Relaxed structures: C2/m TiO(001) on Pnna BiTaO4(010)

3 cells of TiO(001) on 2 of BiTaO4(010), with [1-10] along [001]; the film is strained by −0.4% and −2.4% in the plane and +0.8% along its normal. The learned potential PET-MAD placed the film on the substrate, for up to three pairs of terminations. DFT then relaxed up to 6 Å on each side of the interface, with the rest of the substrate held and the rest of the film rigid, and the same atoms of each slab alone.

The interface (16 Bi, 109 O, 16 Ta and 45 Ti atoms), relaxed in r2SCAN+rVV10:
186
Lattice="4.963 0 0 0 11.2677 0 0 0 53.76" pbc="T T F"
Bi 3.577 4.12 6.912
Bi 3.577 9.754 6.912
O 4.352 2.3 7.497
O 4.352 7.934 7.497
O 0.301 4.998 7.638
O 0.301 10.632 7.638
O 2.445 0.697 8.744
O 2.577 3.676 8.72
O 2.445 6.33 8.744
O 2.577 9.309 8.72
Ta 3.711 1.939 9.297
Ta 3.711 7.573 9.297
Ta 1.134 4.866 9.381
Ta 1.134 10.5 9.381
O 0.056 3.455 10.012
O 0.056 9.089 10.012
O 4.94 0.692 10.06
O 4.94 6.326 10.06
O 2.872 2.343 11.064
O 2.872 7.977 11.064
O 2.021 5.131 11.165
O 2.021 10.764 11.165
Bi 1.36 1.408 12.261
Bi 3.603 4.225 12.261
Bi 1.36 7.042 12.261
Bi 3.603 9.859 12.261
O 2.92 0.492 13.404
O 2.043 3.309 13.404
O 2.92 6.126 13.404
O 2.043 8.943 13.404
O 0.035 2.023 14.555
O 4.928 4.84 14.555
O 0.035 7.657 14.555
O 4.928 10.474 14.555
Ta 3.722 0.765 15.2
Ta 1.241 3.581 15.2
Ta 3.722 6.398 15.2
Ta 1.241 9.215 15.2
O 2.446 2.023 15.845
O 2.517 4.84 15.845
O 2.446 7.657 15.845
O 2.517 10.474 15.845
O 4.525 0.492 16.996
O 0.438 3.309 16.996
O 4.525 6.126 16.996
O 0.438 8.943 16.996
Bi 1.121 1.408 18.139
Bi 3.842 4.225 18.139
Bi 1.121 7.042 18.139
Bi 3.842 9.859 18.139
O 4.525 2.325 19.282
O 0.438 5.142 19.282
O 4.525 7.959 19.282
O 0.438 10.776 19.282
O 2.446 0.793 20.433
O 2.517 3.61 20.433
O 2.446 6.427 20.433
O 2.517 9.244 20.433
Ta 3.722 2.052 21.078
Ta 1.241 4.869 21.078
Ta 3.722 7.686 21.078
Ta 1.241 10.503 21.078
O 0.035 0.793 21.723
O 4.928 3.61 21.723
O 0.035 6.427 21.723
O 4.928 9.244 21.723
O 2.92 2.325 22.874
O 2.043 5.142 22.874
O 2.92 7.959 22.874
O 2.043 10.776 22.874
Bi 1.36 1.408 24.017
Bi 3.603 4.225 24.017
Bi 1.36 7.042 24.017
Bi 3.603 9.859 24.017
O 1.834 9.077 24.985
O 3.052 0.593 25.085
O 2.997 6.126 25.146
O 2.046 3.29 25.211
O 4.638 10.156 26.304
O 0.203 7.382 26.375
O 0.281 1.736 26.484
O 4.842 4.586 26.51
Ta 3.802 0.556 26.892
Ta 1.246 9.113 26.891
Ta 1.281 3.443 27.047
Ta 3.677 6.315 26.991
O 2.663 7.882 27.155
O 2.197 10.645 27.354
O 2.443 4.853 27.504
O 2.727 2.004 27.619
O 0.606 8.915 28.819
O 4.266 0.178 28.892
O 0.908 3.128 29.051
O 3.413 6.716 29.11
Bi 0.565 6.164 29.388
Bi 2.211 1.153 29.649
Ti 4.885 10.049 29.963
Ti 1.19 3.597 30.858
Ti 3.059 7.046 30.878
O 3.765 8.982 31.11
O 2.274 5.227 31.3
O 0.554 1.747 31.411
O 3.048 0.379 32.12
Ti 3.721 2.274 32.111
Ti 0.46 6.066 32.089
Ti 2.148 9.855 32.07
O 4.767 4.083 32.223
O 1.59 7.831 32.183
Ti 4.82 8.683 32.929
Ti 1.39 1.149 33.089
Ti 3.081 4.825 33.071
O 1.437 5.633 33.933
O 3.127 9.375 33.861
O 4.712 1.887 33.958
Ti 0.77 3.68 34.048
Ti 2.49 7.426 33.981
Ti 4.071 11.19 33.977
Ti 3.06 2.613 34.836
Ti 4.75 6.396 34.841
O 0.724 8.212 34.841
Ti 1.424 10.132 34.778
O 2.347 0.691 34.905
O 3.999 4.46 34.914
O 3.137 7.12 35.828
O 4.776 10.846 35.807
O 1.469 3.352 35.851
O 3.93 2.236 36.742
O 0.622 5.992 36.742
O 2.276 9.748 36.742
Ti 3.16 0.349 36.804
Ti 4.814 4.105 36.804
Ti 1.505 7.861 36.804
Ti 2.194 2.974 37.635
Ti 3.848 6.73 37.635
Ti 0.54 10.486 37.635
O 1.497 1.07 37.734
O 3.151 4.826 37.734
O 4.806 8.582 37.734
Ti 4.816 1.828 38.612
Ti 1.508 5.584 38.612
Ti 3.162 9.34 38.612
O 3.173 2.592 39.491
O 4.828 6.348 39.491
O 1.519 10.104 39.491
Ti 2.479 0.689 39.582
Ti 4.134 4.444 39.582
Ti 0.825 8.2 39.582
Ti 1.511 3.306 40.423
Ti 3.165 7.062 40.423
Ti 4.819 10.818 40.423
O 0.746 1.418 40.482
O 2.401 5.174 40.482
O 4.055 8.93 40.482
O 3.218 0.302 41.413
O 4.872 4.058 41.413
O 1.563 7.814 41.413
O 2.336 2.948 42.333
O 3.991 6.703 42.333
O 0.682 10.459 42.333
Ti 1.58 1.038 42.358
Ti 3.235 4.793 42.358
Ti 4.889 8.549 42.358
Ti 0.613 3.728 43.245
Ti 2.267 7.484 43.245
Ti 3.921 11.24 43.245
O 4.884 1.789 43.307
O 1.575 5.545 43.307
O 3.229 9.301 43.307
Ti 3.236 2.536 44.189
Ti 4.891 6.292 44.189
Ti 1.582 10.048 44.189
O 1.56 3.302 45.096
O 3.214 7.058 45.096
O 4.868 10.814 45.096
Ti 0.898 1.352 45.241
Ti 2.552 5.108 45.241
Ti 4.206 8.864 45.241
O 4.149 2.122 45.987
O 0.841 5.877 45.987
O 2.495 9.633 45.987
Ti 3.195 0.301 46.12
Ti 4.85 4.057 46.12
Ti 1.541 7.813 46.12
O 1.683 0.98 46.852
O 3.338 4.736 46.852
O 0.029 8.492 46.852

The strained slab of C2/m TiO(001) alone (45 O and 45 Ti atoms), relaxed in r2SCAN+rVV10:
90
Lattice="4.963 0 0 0 11.2677 0 0 0 28.8" pbc="T T F"
O 0.476 1.366 6.514
O 2.13 5.122 6.514
O 3.784 8.878 6.514
Ti 1.363 3.219 6.699
Ti 3.018 6.974 6.699
Ti 4.672 10.73 6.699
O 3.039 0.2 7.536
Ti 3.853 2.085 7.545
O 4.694 3.956 7.536
Ti 0.544 5.841 7.545
O 1.385 7.712 7.536
Ti 2.199 9.597 7.545
Ti 1.401 0.948 8.435
Ti 3.055 4.704 8.435
Ti 4.709 8.46 8.435
O 4.712 1.696 9.411
Ti 0.776 3.483 9.358
O 1.403 5.451 9.411
Ti 2.431 7.239 9.358
O 3.057 9.207 9.411
Ti 4.085 10.995 9.358
O 2.344 0.518 10.286
Ti 3.047 2.452 10.296
O 3.998 4.274 10.286
Ti 4.701 6.208 10.296
O 0.689 8.03 10.286
Ti 1.392 9.964 10.296
O 1.438 3.177 11.25
O 3.092 6.933 11.25
O 4.746 10.688 11.25
Ti 3.136 0.172 12.235
O 3.906 2.059 12.173
Ti 4.79 3.928 12.235
O 0.598 5.815 12.173
Ti 1.481 7.684 12.235
O 2.252 9.571 12.173
Ti 2.17 2.797 13.066
Ti 3.824 6.553 13.066
Ti 0.516 10.309 13.066
O 1.473 0.893 13.165
O 3.127 4.649 13.165
O 4.782 8.405 13.165
Ti 4.792 1.651 14.043
Ti 1.484 5.407 14.043
Ti 3.138 9.163 14.043
O 3.149 2.415 14.921
O 4.804 6.171 14.921
O 1.495 9.927 14.921
Ti 2.455 0.511 15.013
Ti 4.11 4.267 15.013
Ti 0.801 8.023 15.013
O 0.722 1.241 15.913
Ti 1.487 3.129 15.854
O 2.377 4.997 15.913
Ti 3.141 6.885 15.854
O 4.031 8.753 15.913
Ti 4.795 10.641 15.854
O 3.194 0.125 16.843
O 4.848 3.881 16.843
O 1.539 7.637 16.843
Ti 1.556 0.861 17.789
O 2.312 2.771 17.764
Ti 3.211 4.616 17.789
O 3.967 6.527 17.764
Ti 4.865 8.372 17.789
O 0.658 10.282 17.764
O 4.86 1.613 18.738
Ti 0.589 3.551 18.675
O 1.551 5.368 18.738
Ti 2.243 7.307 18.675
O 3.205 9.124 18.738
Ti 3.897 11.063 18.675
Ti 3.212 2.359 19.62
Ti 4.867 6.115 19.62
Ti 1.558 9.871 19.62
O 1.536 3.125 20.527
O 3.19 6.881 20.527
O 4.844 10.637 20.527
Ti 0.874 1.175 20.672
Ti 2.528 4.931 20.672
Ti 4.182 8.687 20.672
O 4.125 1.945 21.418
O 0.817 5.7 21.418
O 2.471 9.456 21.418
Ti 3.171 0.124 21.551
Ti 4.826 3.88 21.551
Ti 1.517 7.636 21.551
O 1.659 0.803 22.283
O 3.314 4.559 22.283
O 0.005 8.315 22.283

The interface (16 Bi, 109 O, 16 Ta and 45 Ti atoms), relaxed in r2SCAN+rVV10:
186
Lattice="4.963 0 0 0 11.2677 0 0 0 53.76" pbc="T T F"
Bi 3.577 4.12 6.968
Bi 3.577 9.754 6.968
O 4.352 2.3 7.552
O 4.352 7.934 7.552
O 0.301 4.998 7.694
O 0.301 10.632 7.694
O 2.445 0.697 8.8
O 2.577 3.676 8.776
O 2.445 6.33 8.8
O 2.577 9.309 8.776
Ta 3.711 1.939 9.353
Ta 1.134 4.866 9.436
Ta 3.711 7.573 9.353
Ta 1.134 10.5 9.436
O 4.94 0.692 10.115
O 0.056 3.455 10.067
O 4.94 6.326 10.115
O 0.056 9.089 10.067
O 2.872 2.343 11.12
O 2.872 7.977 11.12
O 2.021 5.131 11.22
O 2.021 10.764 11.22
Bi 1.36 1.408 12.317
Bi 3.603 4.225 12.317
Bi 1.36 7.042 12.317
Bi 3.603 9.859 12.317
O 2.92 0.492 13.46
O 2.043 3.309 13.46
O 2.92 6.126 13.46
O 2.043 8.943 13.46
O 0.035 2.023 14.611
O 4.928 4.84 14.611
O 0.035 7.657 14.611
O 4.928 10.474 14.611
Ta 3.722 0.765 15.256
Ta 1.241 3.581 15.256
Ta 3.722 6.398 15.256
Ta 1.241 9.215 15.256
O 2.446 2.023 15.901
O 2.517 4.84 15.901
O 2.446 7.657 15.901
O 2.517 10.474 15.901
O 4.525 0.492 17.051
O 0.438 3.309 17.051
O 4.525 6.126 17.051
O 0.438 8.943 17.051
Bi 1.121 1.408 18.195
Bi 3.842 4.225 18.195
Bi 1.121 7.042 18.195
Bi 3.842 9.859 18.195
O 4.525 2.325 19.338
O 0.438 5.142 19.338
O 4.525 7.959 19.338
O 0.438 10.776 19.338
O 2.446 0.793 20.489
O 2.517 3.61 20.489
O 2.446 6.427 20.489
O 2.517 9.244 20.489
Ta 3.722 2.052 21.134
Ta 1.241 4.869 21.134
Ta 3.722 7.686 21.134
Ta 1.241 10.503 21.134
O 0.035 0.793 21.779
O 4.928 3.61 21.779
O 0.035 6.427 21.779
O 4.928 9.244 21.779
O 2.92 2.325 22.929
O 2.043 5.142 22.929
O 2.92 7.959 22.929
O 2.043 10.776 22.929
Bi 1.36 1.408 24.073
Bi 3.603 4.225 24.073
Bi 1.36 7.042 24.073
Bi 3.603 9.859 24.073
O 2.962 0.475 25.132
O 2.061 3.318 25.222
O 2.919 6.143 25.221
O 2.067 8.956 25.346
O 0 2.053 26.192
O 4.836 4.816 26.319
O 4.866 10.343 26.284
O 0.025 7.684 26.514
Ta 3.797 0.704 26.925
Ta 1.164 3.552 26.986
Ta 3.797 6.361 27.018
Ta 1.277 9.253 27.127
O 2.471 2.013 27.559
O 2.417 7.623 27.64
O 2.435 10.605 27.619
O 2.288 4.97 27.709
O 4.834 0.409 28.464
O 0.359 3.172 28.67
O 4.513 6.1 28.833
O 0.806 9.019 29.279
Bi 1.268 1.484 29.443
Bi 1.603 6.345 29.376
O 1.268 4.531 30.895
O 2.818 8.284 30.95
O 4.636 0.844 30.961
Ti 1.15 9.105 31.041
Ti 4.612 5.092 31.647
O 0.487 7.159 31.702
O 2.073 10.807 31.738
Ti 3.064 1.414 31.782
O 3.72 3.332 31.796
Ti 3.73 7.885 32.43
Ti 0.377 0.343 32.64
Ti 1.981 4.137 32.611
O 4.777 9.638 32.633
O 1.404 2.149 32.722
O 3.06 5.914 32.65
Ti 1.389 6.653 33.549
Ti 3.07 10.45 33.545
Ti 4.696 2.925 33.591
O 3.03 3.681 34.435
O 4.685 7.431 34.366
O 1.408 11.167 34.442
Ti 2.412 1.695 34.518
Ti 4.086 5.464 34.478
Ti 0.734 9.213 34.531
Ti 3.054 8.164 35.324
Ti 4.717 0.638 35.387
O 0.672 2.489 35.432
Ti 1.399 4.418 35.389
O 2.344 6.249 35.403
O 3.966 9.986 35.414
O 3.103 1.379 36.337
O 4.758 5.135 36.337
O 1.449 8.891 36.337
O 0.612 0.261 37.268
Ti 1.496 2.13 37.331
O 2.266 4.016 37.268
Ti 3.15 5.886 37.331
O 3.92 7.772 37.268
Ti 4.804 9.642 37.331
Ti 3.838 0.999 38.161
Ti 0.53 4.755 38.161
Ti 2.184 8.511 38.161
O 4.796 2.851 38.26
O 1.487 6.607 38.26
O 3.142 10.362 38.26
Ti 3.152 3.609 39.139
Ti 4.806 7.365 39.139
Ti 1.498 11.121 39.139
O 4.818 0.617 40.017
O 1.509 4.373 40.017
O 3.163 8.129 40.017
Ti 0.815 2.469 40.108
Ti 2.47 6.225 40.108
Ti 4.124 9.981 40.108
Ti 3.155 1.331 40.949
Ti 4.809 5.087 40.949
Ti 1.501 8.843 40.949
O 4.045 3.199 41.008
O 0.736 6.954 41.008
O 2.391 10.71 41.008
O 1.543 2.084 41.935
O 3.197 5.84 41.935
O 4.852 9.596 41.935
O 3.986 0.969 42.852
Ti 4.877 2.816 42.875
O 0.677 4.725 42.852
Ti 1.568 6.572 42.875
O 2.331 8.481 42.852
Ti 3.222 10.328 42.875
Ti 2.284 1.742 43.798
O 3.184 3.587 43.754
Ti 3.938 5.497 43.798
O 4.838 7.343 43.754
Ti 0.629 9.253 43.798
O 1.53 11.099 43.754
Ti 4.846 0.571 44.76
Ti 1.537 4.327 44.76
Ti 3.191 8.083 44.76
Ti 4.01 3.209 45.593
Ti 0.701 6.965 45.593
Ti 2.355 10.721 45.593
O 3.215 1.318 45.687
O 4.87 5.074 45.687
O 1.561 8.83 45.687
Ti 1.583 2.059 46.469
Ti 3.237 5.815 46.469
Ti 4.892 9.57 46.469
O 0.76 0.174 46.661
O 2.414 3.93 46.661
O 4.069 7.685 46.661

The strained slab of C2/m TiO(001) alone (45 O and 45 Ti atoms), relaxed in r2SCAN+rVV10:
90
Lattice="4.963 0 0 0 11.2677 0 0 0 28.8" pbc="T T F"
O 4.414 0.793 6.576
O 1.105 4.55 6.576
O 2.759 8.305 6.576
Ti 2.866 1.486 7.207
Ti 4.52 5.242 7.207
Ti 1.212 8.998 7.207
O 3.612 3.398 7.365
O 0.303 7.154 7.366
O 1.957 10.909 7.366
Ti 0.254 0.412 8.164
Ti 1.909 4.167 8.164
Ti 3.563 7.923 8.164
O 1.32 2.183 8.326
O 2.974 5.939 8.326
O 4.628 9.695 8.326
Ti 4.593 2.954 9.178
Ti 1.284 6.71 9.178
Ti 2.938 10.466 9.178
O 2.933 3.709 10.027
O 4.587 7.465 10.027
O 1.278 11.22 10.027
Ti 2.345 1.723 10.103
Ti 3.999 5.479 10.103
Ti 0.69 9.235 10.103
Ti 4.623 0.686 11.014
O 0.602 2.513 11.023
Ti 1.315 4.442 11.014
O 2.256 6.269 11.023
Ti 2.969 8.198 11.014
O 3.91 10.025 11.023
O 3.017 1.411 11.957
O 4.671 5.167 11.957
O 1.363 8.923 11.957
O 0.526 0.293 12.887
Ti 1.409 2.162 12.95
O 2.18 4.049 12.887
Ti 3.064 5.918 12.95
O 3.834 7.805 12.887
Ti 4.718 9.674 12.95
Ti 3.752 1.031 13.78
Ti 0.444 4.787 13.78
Ti 2.098 8.543 13.78
O 4.71 2.883 13.879
O 1.401 6.639 13.879
O 3.055 10.395 13.879
Ti 3.066 3.641 14.758
Ti 4.72 7.397 14.758
Ti 1.412 11.153 14.758
O 4.732 0.649 15.636
O 1.423 4.405 15.636
O 3.077 8.161 15.636
Ti 0.729 2.501 15.728
Ti 2.384 6.257 15.728
Ti 4.038 10.013 15.728
Ti 3.069 1.363 16.569
O 3.959 3.231 16.628
Ti 4.723 5.119 16.569
O 0.65 6.987 16.628
Ti 1.415 8.875 16.569
O 2.305 10.743 16.628
O 1.457 2.116 17.554
O 3.111 5.872 17.554
O 4.766 9.628 17.554
O 3.9 1.001 18.471
Ti 4.791 2.848 18.494
O 0.591 4.757 18.471
Ti 1.482 6.604 18.494
O 2.245 8.513 18.471
Ti 3.136 10.36 18.494
Ti 2.198 1.774 19.418
O 3.098 3.619 19.373
Ti 3.852 5.53 19.418
O 4.752 7.375 19.373
Ti 0.543 9.286 19.418
O 1.443 11.131 19.373
Ti 4.76 0.603 20.379
Ti 1.451 4.359 20.379
Ti 3.105 8.115 20.379
Ti 3.923 3.241 21.212
Ti 0.615 6.997 21.212
Ti 2.269 10.753 21.212
O 3.129 1.351 21.306
O 4.784 5.107 21.306
O 1.475 8.863 21.306
Ti 1.497 2.091 22.088
Ti 3.151 5.847 22.088
Ti 4.806 9.603 22.088
O 0.674 0.206 22.281
O 2.328 3.962 22.281
O 3.983 7.718 22.281
